Computed properties of Na2AgSbO4 (P-6m2)

This crystal was derived from Na2CuSbO4 (P-6m2; itself a randomly generated crystal) by replacing Cu by Ag.

How was it computed?
We optimised the atoms and lattice with plane-wave PBE in Quantum ESPRESSO, keeping the symmetry. For comparison we relaxed it with the machine-learned potential SevenNet-0.

Computing times, on virtual CPUs of a shared server
Method | k-points | One run
PBE (Quantum ESPRESSO) | 13×13×4 | 2 min on 6 CPUs
SevenNet-0 | n/a | under 1 s on 1 CPU
One run is the wall time to compute the 8-atom cell from scratch, at fixed geometry with those k-points, plus any analysis of its bands, orbitals and charges, which differs between methods.

A machine-learned potential finds that this structure, once disturbed, distorts and gains at least 58 meV per atom. The density of states is a broadened average over interpolated bands, and can be 20% or more from the value at the Fermi level itself.

Where are the atoms?
The crystal is hexagonal (P-6m2). Its primitive cell in JSON:
{"lattice_angstrom": [[3.7621, 0.0, 0.0], [-1.8811, 3.2581, 0.0], [0.0, 0.0, 10.1458]], "species": ["O", "O", "O", "O", "Na", "Na", "Ag", "Sb"], "fractional": [[0.6667, 0.3333, 0.5], [0.0, 0.0, 0.1883], [0.0, 0.0, 0.8117], [0.3333, 0.6667, 0.0], [0.3333, 0.6667, 0.7225], [0.3333, 0.6667, 0.2775], [0.0, 0.0, 0.5], [0.0, 0.0, 0.0]]}

What does the calculation predict?
Property | Method and value
Formation energy (eV/atom) | PBE gives −0.980, SevenNet-0 gives −1.073
Volume per atom (Å³) | PBE gives 15.55, SevenNet-0 gives 15.63
Density of states at E_F (states/eV per atom) | PBE gives 0.23

It has no band gap in PBE, and the states at the Fermi level are mainly O p and Ag d.

What is known of its stability?
At 0 K, SevenNet-0 finds it unstable against strain.